Relaxed point defects in FePt8 (I4/mmm)

Each is one defect in a periodic cell, named by the atoms that it adds and removes. Nearby atoms may have rearranged, and its site needn't be the most stable one. Unless it was free, the lattice is the bulk crystal's, which may come from another functional.

One Fe vacancy (Fe7Pt64, net moment 41.5 μB), relaxed in r2SCAN:
71
Lattice="-8.321 0 7.8079 0 8.321 7.8079 -16.6419 16.6419 15.6158" pbc="T T T"
Pt -1.336 1.336 1.932
Pt -2.81 2.81 3.905
Fe -4.16 4.16 5.848
Pt -8.321 2.709 7.808
Pt -5.522 2.799 7.808
Pt -5.506 5.506 7.808
Pt -2.799 5.522 7.808
Pt -8.321 5.582 7.808
Fe -8.321 8.321 7.808
Pt -5.582 8.321 7.808
Pt -2.709 8.321 7.808
Pt -9.741 4.154 9.757
Pt -6.901 4.154 9.757
Pt -4.154 6.901 9.757
Pt -9.671 6.971 9.763
Pt -6.971 6.971 9.763
Pt -9.671 9.671 9.763
Pt -6.971 9.671 9.763
Pt -4.154 9.741 9.757
Pt -11.131 5.511 11.711
Pt -8.321 5.589 11.719
Pt -11.053 8.321 11.719
Fe -8.321 8.321 11.731
Pt -5.589 8.321 11.719
Pt -11.131 11.131 11.711
Pt -8.321 11.053 11.719
Pt -5.511 11.131 11.711
Pt -12.475 6.901 13.666
Pt -9.657 6.985 13.684
Pt -12.475 9.741 13.666
Pt -9.657 9.657 13.684
Pt -6.985 9.657 13.684
Fe -12.481 12.481 13.656
Pt -9.741 12.475 13.666
Pt -6.901 12.475 13.666
Pt -16.642 11.06 15.616
Pt -13.827 11.136 15.616
Pt -11.12 11.12 15.616
Pt -13.843 13.843 15.616
Pt -11.136 13.827 15.616
Pt -16.642 13.933 15.616
Pt -13.933 16.642 15.616
Pt -11.06 16.642 15.616
Pt -17.978 15.306 17.548
Pt -15.306 15.306 17.548
Pt -15.306 17.978 17.548
Pt -18.062 12.488 17.565
Pt -15.222 12.488 17.565
Fe -12.481 12.481 17.576
Pt -12.488 15.222 17.565
Pt -12.488 18.062 17.565
Pt -19.452 13.832 19.52
Pt -13.832 13.832 19.52
Pt -16.642 13.91 19.513
Pt -19.374 16.642 19.513
Fe -16.642 16.642 19.501
Pt -13.91 16.642 19.513
Pt -16.642 19.374 19.513
Pt -13.832 19.452 19.52
Pt -20.809 15.222 21.474
Pt -17.992 15.292 21.468
Pt -15.292 15.292 21.468
Pt -17.992 17.992 21.468
Pt -15.292 17.992 21.468
Pt -20.809 18.062 21.474
Pt -18.062 20.809 21.474
Pt -15.222 20.809 21.474
Pt -19.457 19.457 23.424
Fe -20.802 20.802 25.383
Pt -22.153 22.153 27.327
Pt -23.626 23.626 29.3

One Pt vacancy (Fe8Pt63, net moment 46.1 μB), relaxed in r2SCAN:
71
Lattice="-8.321 0 7.8079 0 8.321 7.8079 -16.6419 16.6419 15.6158" pbc="T T T"
Pt -1.327 1.358 1.941
Pt -2.81 2.802 3.91
Fe -4.191 4.13 5.889
Fe -8.294 0.027 7.808
Pt -8.294 2.758 7.808
Pt -5.506 5.403 7.808
Pt -2.827 5.494 7.808
Pt -8.301 5.571 7.808
Fe -8.321 8.321 7.808
Pt -2.733 8.321 7.808
Pt -6.874 4.134 9.723
Pt -4.177 6.886 9.742
Pt -6.962 6.958 9.749
Pt -9.684 9.68 9.749
Pt -9.736 4.165 9.761
Pt -9.665 6.977 9.762
Pt -6.978 9.664 9.77
Pt -4.157 9.739 9.766
Pt -11.138 5.504 11.722
Pt -8.327 5.596 11.727
Pt -11.045 8.315 11.727
Fe -8.313 8.329 11.723
Pt -5.58 8.33 11.722
Pt -11.131 11.123 11.706
Pt -8.312 11.062 11.722
Pt -5.512 11.13 11.728
Pt -12.498 6.886 13.682
Pt -9.669 6.973 13.678
Pt -12.478 9.739 13.658
Pt -9.648 9.679 13.674
Pt -6.922 9.72 13.727
Fe -12.483 12.48 13.654
Pt -9.736 12.486 13.662
Pt -6.874 12.455 13.7
Pt -13.906 8.339 15.616
Pt -16.624 11.057 15.616
Pt -13.828 11.135 15.616
Pt -11.141 11.138 15.616
Pt -13.825 13.822 15.616
Pt -11.125 13.837 15.616
Pt -16.642 13.909 15.616
Pt -15.243 18.041 17.505
Pt -12.508 18.089 17.531
Pt -18.077 12.465 17.55
Pt -15.224 12.485 17.574
Fe -12.483 12.48 17.577
Pt -12.477 15.227 17.569
Pt -17.99 15.294 17.553
Pt -15.284 15.315 17.557
Pt -19.459 13.825 19.51
Pt -13.84 13.832 19.525
Pt -16.648 13.917 19.504
Pt -19.366 16.636 19.504
Fe -16.634 16.65 19.509
Pt -13.901 16.651 19.509
Pt -16.633 19.383 19.509
Pt -13.833 19.451 19.504
Pt -20.798 15.227 21.47
Pt -17.986 15.298 21.469
Pt -15.283 15.278 21.482
Pt -18.005 18.001 21.482
Pt -15.298 17.985 21.461
Pt -20.829 18.089 21.508
Pt -18.077 20.786 21.489
Pt -15.224 20.806 21.466
Pt -22.205 16.669 23.424
Pt -19.392 16.662 23.424
Pt -19.559 19.457 23.424
Fe -20.833 20.772 25.343
Pt -22.161 22.153 27.322
Pt -23.605 23.636 29.29
